Relaxed structures: Pbam Ru5Si3(100) on Cm B4C(010)

3 cells of Ru5Si3(100) on 3 of B4C(010), with [010] along [102]; the film is strained by +1.2% and −2.7% in the plane and +1.3% along its normal. The learned potential PET-MAD placed the film on the substrate, for up to three pairs of terminations. DFT then relaxed up to 6 Å on each side of the interface, with the rest of the substrate held and the rest of the film rigid, and the same atoms of each slab alone.

The interface (216 B, 54 C, 75 Ru and 45 Si atoms), relaxed in r2SCAN+rVV10:
390
Lattice="5.8719 7.6664 0 -9.252 7.6664 0 0 0 43.2" pbc="T T F"
B -2.037 4.873 6.811
B 3.004 4.873 6.811
B -5.673 5.702 6.803
B -0.632 5.702 6.803
B -1.206 12.539 6.811
B -4.843 13.369 6.803
B -0.633 4.168 7.338
B -7.071 6.408 7.347
B -2.03 6.408 7.347
B 3.011 6.408 7.347
B -4.844 11.834 7.338
B 0.198 11.834 7.338
B -1.742 1.477 7.865
B -5.953 9.144 7.865
B -0.911 9.144 7.865
B -2.145 3.764 8.114
B -4.579 5.272 8.124
C -2.983 5.303 8.143
B 0.462 5.272 8.124
C 2.059 5.303 8.143
B -5.524 6.823 8.099
B -0.483 6.823 8.099
B 4.559 6.823 8.099
B -6.356 11.43 8.114
B -1.315 11.43 8.114
B -3.748 12.939 8.124
C -2.152 12.969 8.143
C -2.768 2.388 8.217
C -4.944 8.226 8.226
C 0.098 8.226 8.226
C 5.139 8.226 8.226
C -6.978 10.055 8.217
C -1.937 10.055 8.217
B -0.576 4.009 9.06
B -7.111 6.585 9.057
B -2.07 6.585 9.057
B 2.971 6.585 9.057
B -4.787 11.676 9.06
B 0.254 11.676 9.06
B 0.041 1.019 9.474
B -5.606 5.761 9.547
B -0.565 5.761 9.547
B -4.17 8.686 9.474
B 0.872 8.686 9.474
B -7.719 9.574 9.481
B -2.678 9.574 9.481
B 2.364 9.574 9.481
B -4.776 13.427 9.547
B -2.081 4.847 9.563
B 2.96 4.847 9.563
B -1.251 12.513 9.563
B 0.037 2.723 10.031
B -7.729 7.865 10.024
B -2.688 7.865 10.024
B 2.353 7.865 10.024
B -4.174 10.389 10.031
B 0.867 10.389 10.031
B -0.004 0.007 10.92
C -0.86 1.499 10.929
B -3.47 2.926 10.916
B 1.571 2.926 10.916
C -2.786 4.381 10.923
C 2.255 4.381 10.923
C -4.94 6.261 10.916
C 0.101 6.261 10.916
B -4.214 7.674 10.92
B 0.827 7.674 10.92
B -6.71 9.08 10.923
B -1.669 9.08 10.923
B 3.372 9.08 10.923
C -5.071 9.165 10.929
C -0.029 9.165 10.929
B -2.64 10.593 10.916
C -1.956 12.048 10.923
C -4.11 13.927 10.916
B -3.866 5.317 10.967
B 1.175 5.317 10.967
B -3.036 12.984 10.967
B 0.03 2.734 11.821
B -7.722 7.855 11.829
B -2.681 7.855 11.829
B 2.361 7.855 11.829
B -4.181 10.4 11.821
B 0.861 10.4 11.821
B -2.067 4.849 12.28
B 2.975 4.849 12.28
B -5.611 5.756 12.294
B -0.569 5.756 12.294
B -7.716 9.589 12.343
B -2.675 9.589 12.343
B 2.366 9.589 12.343
B -1.236 12.516 12.28
B -4.78 13.422 12.294
B 0.039 1.016 12.357
B -4.172 8.682 12.357
B 0.869 8.682 12.357
B -0.575 4.022 12.807
B -7.117 6.567 12.816
B -2.075 6.567 12.816
B 2.966 6.567 12.816
B -4.786 11.688 12.807
B 0.255 11.688 12.807
B -1.782 1.486 13.716
C -2.846 2.435 13.716
B -2.106 3.832 13.716
B 2.936 3.832 13.716
B -4.614 5.252 13.716
C -2.961 5.339 13.716
B 0.427 5.252 13.716
C 2.08 5.339 13.716
B -5.578 6.772 13.716
B -0.537 6.772 13.716
B 4.504 6.772 13.716
C -4.904 8.223 13.716
C 0.137 8.223 13.716
C 5.179 8.223 13.716
B -5.993 9.153 13.716
B -0.952 9.153 13.716
C -7.056 10.101 13.716
C -2.015 10.101 13.716
B -1.275 11.498 13.716
B -3.784 12.918 13.716
C -2.131 13.005 13.716
B -0.575 4.022 14.625
B -7.117 6.567 14.616
B -2.075 6.567 14.616
B 2.966 6.567 14.616
B -4.786 11.688 14.625
B 0.255 11.688 14.625
B 0.039 1.016 15.076
B -5.611 5.756 15.139
B -0.569 5.756 15.139
B -4.172 8.682 15.076
B 0.869 8.682 15.076
B -7.716 9.589 15.089
B -2.675 9.589 15.089
B 2.366 9.589 15.089
B -4.78 13.422 15.139
B -2.067 4.849 15.152
B 2.975 4.849 15.152
B -1.236 12.516 15.152
B 0.03 2.734 15.612
B -7.722 7.855 15.603
B -2.681 7.855 15.603
B 2.361 7.855 15.603
B -4.181 10.4 15.612
B 0.861 10.4 15.612
C -0.856 1.506 16.512
B -3.473 2.938 16.512
B 1.568 2.938 16.512
C -2.799 4.39 16.512
C 2.243 4.39 16.512
B -3.888 5.319 16.512
B 1.154 5.319 16.512
C -4.951 6.268 16.512
C 0.09 6.268 16.512
B -4.211 7.665 16.512
B 0.83 7.665 16.512
B 5.871 7.665 16.512
B -6.72 9.085 16.512
B -1.678 9.085 16.512
B 3.363 9.085 16.512
C -5.067 9.172 16.512
C -0.025 9.172 16.512
B -2.642 10.605 16.512
C -1.968 12.056 16.512
B -3.057 12.986 16.512
C -4.12 13.935 16.512
B 0.03 2.734 17.412
B -7.722 7.855 17.421
B -2.681 7.855 17.421
B 2.361 7.855 17.421
B -4.181 10.4 17.412
B 0.861 10.4 17.412
B 0.039 1.016 17.948
B -2.067 4.849 17.871
B 2.975 4.849 17.871
B -5.611 5.756 17.885
B -0.569 5.756 17.885
B -4.172 8.682 17.948
B 0.869 8.682 17.948
B -7.716 9.589 17.934
B -2.675 9.589 17.934
B 2.366 9.589 17.934
B -1.236 12.516 17.871
B -4.78 13.422 17.885
B -0.575 4.022 18.399
B -7.117 6.567 18.407
B -2.075 6.567 18.407
B 2.966 6.567 18.407
B -4.786 11.688 18.399
B 0.255 11.688 18.399
C -2.86 2.442 19.325
B -2.115 3.849 19.332
B 2.932 3.847 19.292
B 0.435 5.252 19.34
C 2.094 5.345 19.343
C -2.968 5.35 19.337
B -5.578 6.76 19.31
B -0.536 6.767 19.328
B 4.52 6.754 19.312
C -4.915 8.217 19.285
C 0.149 8.226 19.308
C 5.164 8.221 19.282
B 4.07 9.149 19.288
B -5.996 9.157 19.267
B -0.949 9.155 19.314
C -7.052 10.116 19.273
C -2.017 10.103 19.319
B -1.293 11.514 19.323
B -3.774 12.908 19.258
C -2.143 13.006 19.27
B -4.629 5.255 19.361
B -7.117 6.574 20.136
B -4.788 11.666 20.142
B -0.59 4.031 20.219
B -2.059 6.573 20.223
B 3.044 6.554 20.268
B 0.18 11.72 20.273
B 0.011 0.963 20.645
B -4.182 8.691 20.626
B -7.734 9.597 20.603
B 0.865 8.699 20.659
B -2.706 9.64 20.696
B 2.342 9.631 20.704
B -4.649 13.315 20.719
B 3.026 4.824 20.762
B -2.088 4.872 20.814
B -0.559 5.729 20.798
B -5.686 5.779 20.808
B -1.373 12.595 20.773
B -7.702 7.844 21.049
B -4.214 10.416 21.117
B 0.029 2.746 21.17
B -2.702 7.861 21.177
B 2.404 7.863 21.249
B 0.79 10.438 21.252
B -6.69 9.062 21.939
C -0.856 1.509 22.018
B 1.639 2.917 22.045
C 0.304 6.159 22.047
C -0.085 9.147 22.011
C -5.098 9.216 21.963
C -3.682 13.469 21.998
B -3.154 14.961 22.003
B -3.511 3.034 22.132
C 2.39 4.313 22.114
C -2.908 4.482 22.108
B -4.259 7.616 22.056
B 0.851 7.596 22.078
B -1.722 9.136 22.104
B 3.348 9.163 22.113
B -2.808 10.806 22.138
C -2.329 12.384 22.07
C -5.064 6.299 22.182
B 1.391 5.306 22.629
B -3.908 5.45 22.596
B -7.587 7.784 22.808
B 0.103 2.575 22.899
B -2.761 7.875 22.939
B -4.383 10.459 22.916
B 2.309 7.99 23.072
B 0.691 10.377 23.061
B 0.085 0.864 23.252
B -4.307 12.976 23.319
B -4.314 8.702 23.408
B -7.611 9.43 23.387
B 0.663 8.685 23.467
B 2.24 9.616 23.506
B -2.85 9.682 23.543
Si -1.566 12.936 23.842
Ru -5.829 11.732 23.955
Ru -5.962 7.348 24.11
Ru -2.48 5.476 24.186
Ru 0.737 6.483 24.252
Ru -1.282 8.545 24.453
Si 4.809 7.779 24.745
Si -3.853 3.594 24.792
Si -0.354 4.506 24.89
Ru 0.192 2.139 24.956
Ru -0.457 11.034 25.026
Ru 2.632 8.392 25.286
Si -6.671 9.67 25.341
Ru -3.715 13.351 25.294
Si -3.421 7.291 25.367
Ru -4.341 9.446 25.439
Si 3.078 5.973 25.539
Si -2.793 11.196 25.816
Ru -1.855 3.077 26.043
Ru -4.828 5.468 25.956
Ru -7.852 7.682 26.048
Ru 1.702 4.126 26.159
Si 0.341 8.696 26.191
Ru -1.247 6.681 26.304
Ru -1.438 12.954 26.844
Ru 1.263 6.676 27.031
Ru 4.803 8.137 27.047
Ru -1.864 9.32 26.963
Ru -4.973 11.792 26.987
Ru 1.586 10.585 27.054
Si -2.767 4.983 27.199
Si -5.898 7.247 27.302
Si 0.352 2.33 27.377
Ru -3.544 7.33 27.825
Ru -6.482 9.636 27.802
Si 2.566 8.444 27.892
Si -3.647 13.547 27.89
Ru -0.365 4.629 27.972
Si -0.55 10.971 27.998
Si -4.151 9.642 28.376
Si 1.98 4.406 28.537
Ru -5.089 5.121 28.632
Ru -2.005 2.579 28.658
Si -1.193 6.923 28.685
Ru -8.142 7.608 28.658
Ru 0.347 8.861 28.74
Ru -2.713 11.477 28.733
Ru 3.467 6.372 28.769
Ru -2.595 5.085 29.613
Ru 0.54 2.48 29.674
Ru 0.934 6.385 29.661
Ru -5.65 7.613 29.665
Ru -2.15 8.94 29.661
Ru -5.234 11.495 29.661
Si 4.9 8.239 29.826
Si 1.816 10.794 29.826
Si -1.268 13.349 29.826
Si -0.383 4.631 30.497
Si -3.467 7.186 30.497
Ru 2.55 8.462 30.494
Si -6.551 9.742 30.497
Ru -0.534 11.018 30.494
Ru -3.618 13.573 30.494
Si 3.289 6.133 31.167
Si 0.205 8.688 31.167
Si -2.879 11.244 31.167
Ru -1.701 2.876 31.329
Ru -4.785 5.432 31.329
Ru -7.869 7.987 31.329
Ru 1.796 4.184 31.386
Ru -1.288 6.739 31.386
Ru -4.372 9.295 31.386
Ru 4.759 8.045 32.208
Ru 1.675 10.601 32.208
Ru -1.409 13.156 32.208
Si 0.381 2.317 32.349
Si -2.703 4.872 32.349
Ru 1.222 6.703 32.3
Si -5.787 7.428 32.349
Ru -1.862 9.258 32.3
Ru -4.946 11.813 32.3
Ru -0.381 4.641 33.139
Ru -3.465 7.196 33.139
Si 2.581 8.457 33.078
Ru -6.549 9.751 33.139
Si -0.503 11.012 33.078
Si -3.587 13.568 33.078
Ru 3.46 6.31 33.846
Ru 0.376 8.865 33.846
Ru -2.708 11.421 33.846
Si 1.946 4.376 33.879
Si -1.138 6.931 33.879
Si -4.222 9.486 33.879
Ru -2.06 2.528 33.986
Ru -5.144 5.084 33.986
Ru -8.228 7.639 33.986
Ru 0.396 2.393 34.746
Ru -2.688 4.948 34.746
Ru -5.772 7.504 34.746
Ru 0.996 6.423 34.957
Ru -2.088 8.979 34.957
Ru -5.172 11.534 34.957
Si -0.426 4.614 35.607
Si -3.51 7.169 35.607
Ru 2.598 8.413 35.603
Si -6.594 9.725 35.607
Ru -0.486 10.969 35.603
Ru -3.57 13.524 35.603
Si 5.007 8.264 35.712
Si 1.923 10.819 35.712
Si -1.161 13.375 35.712
Si 3.184 5.944 36.155
Si 0.1 8.5 36.155
Si -2.984 11.055 36.155
Ru 1.687 4.075 36.441
Ru -1.397 6.63 36.441
Ru -4.48 9.185 36.441
Ru -1.677 2.886 36.523
Ru -4.761 5.441 36.523
Ru -7.845 7.997 36.523

The strained slab of Pbam Ru5Si3(100) alone (75 Ru and 45 Si atoms), relaxed in r2SCAN+rVV10:
120
Lattice="5.8719 7.6664 0 -9.252 7.6664 0 0 0 25.6" pbc="T T F"
Ru 0.956 6.385 6.71
Ru -2.131 8.944 6.71
Ru -5.214 11.497 6.709
Ru 0.666 2.657 6.856
Ru -2.421 5.211 6.855
Ru -5.502 7.77 6.857
Si -0.822 0.772 7.183
Si -3.907 3.325 7.184
Si -6.989 5.883 7.184
Si 3.22 6.082 7.432
Si 0.134 8.637 7.43
Si -2.949 11.196 7.429
Si -0.288 4.692 7.643
Si -3.371 7.249 7.644
Si -6.454 9.804 7.646
Ru 2.567 8.542 7.71
Ru -0.517 11.098 7.711
Ru -3.6 13.653 7.711
Ru -1.696 2.876 8.329
Ru -4.78 5.432 8.33
Ru -7.864 7.988 8.33
Ru 1.971 4.351 8.495
Ru -1.113 6.904 8.491
Ru -4.193 9.465 8.496
Ru 1.348 6.783 9.267
Ru -1.732 9.335 9.267
Ru -4.82 11.895 9.266
Si 0.455 2.407 9.419
Si -2.628 4.963 9.418
Si -5.711 7.52 9.417
Ru 4.84 8.154 9.497
Ru 1.758 10.711 9.498
Ru -1.326 13.267 9.498
Ru -0.308 4.684 10.145
Ru -3.391 7.239 10.145
Ru -6.475 9.794 10.146
Si 2.591 8.504 10.191
Si -0.493 11.059 10.191
Si -3.576 13.615 10.192
Si 2.04 4.485 10.872
Si -1.042 7.042 10.868
Si -4.129 9.595 10.874
Ru -1.899 2.616 10.994
Ru -4.983 5.172 10.995
Ru -8.068 7.729 10.995
Ru 3.523 6.416 11.102
Ru 0.44 8.972 11.103
Ru -2.645 11.526 11.102
Ru 0.619 2.599 11.896
Ru -2.465 5.154 11.896
Ru -5.55 7.71 11.895
Ru 1.018 6.457 11.969
Ru -2.066 9.012 11.969
Ru -5.15 11.568 11.969
Si 4.984 8.311 12.134
Si 1.9 10.866 12.134
Si -1.184 13.422 12.134
Si -0.299 4.703 12.805
Si -3.383 7.259 12.805
Ru 2.634 8.535 12.802
Si -6.467 9.814 12.805
Ru -0.45 11.09 12.802
Ru -3.534 13.646 12.802
Si 3.373 6.205 13.475
Si 0.289 8.761 13.475
Si -2.795 11.316 13.475
Ru -1.617 2.949 13.637
Ru -4.701 5.504 13.637
Ru -7.785 8.06 13.637
Ru 1.88 4.256 13.694
Ru -1.204 6.812 13.694
Ru -4.287 9.367 13.694
Ru 4.843 8.117 14.516
Ru 1.759 10.673 14.516
Ru -1.325 13.228 14.516
Ru 1.306 6.775 14.608
Ru -1.777 9.33 14.608
Ru -4.862 11.886 14.608
Si 0.465 2.389 14.657
Si -2.619 4.945 14.657
Si -5.703 7.5 14.657
Ru -0.297 4.713 15.446
Ru -3.381 7.268 15.446
Si 2.665 8.529 15.386
Ru -6.465 9.824 15.446
Si -0.419 11.085 15.386
Si -3.503 13.64 15.386
Si 2.03 4.448 16.186
Ru 3.544 6.382 16.153
Si -1.054 7.003 16.186
Ru 0.46 8.938 16.153
Si -4.138 9.559 16.186
Ru -2.624 11.493 16.153
Ru -1.976 2.601 16.294
Ru -5.06 5.156 16.294
Ru -8.144 7.712 16.294
Ru 0.48 2.465 17.054
Ru -2.604 5.021 17.054
Ru -5.688 7.576 17.054
Ru 1.08 6.495 17.265
Ru -2.004 9.051 17.265
Ru -5.088 11.606 17.265
Si -0.341 4.686 17.915
Si -3.425 7.242 17.915
Ru 2.682 8.485 17.911
Si -6.51 9.797 17.915
Ru -0.402 11.041 17.911
Ru -3.486 13.596 17.911
Si -0.781 0.67 18.02
Si -3.865 3.225 18.02
Si -6.949 5.781 18.02
Si 3.268 6.016 18.463
Si 0.184 8.572 18.463
Si -2.9 11.127 18.463
Ru 1.772 4.147 18.749
Ru -1.312 6.702 18.749
Ru -4.396 9.258 18.749
Ru -1.593 2.958 18.831
Ru -4.677 5.513 18.831
Ru -7.761 8.069 18.831
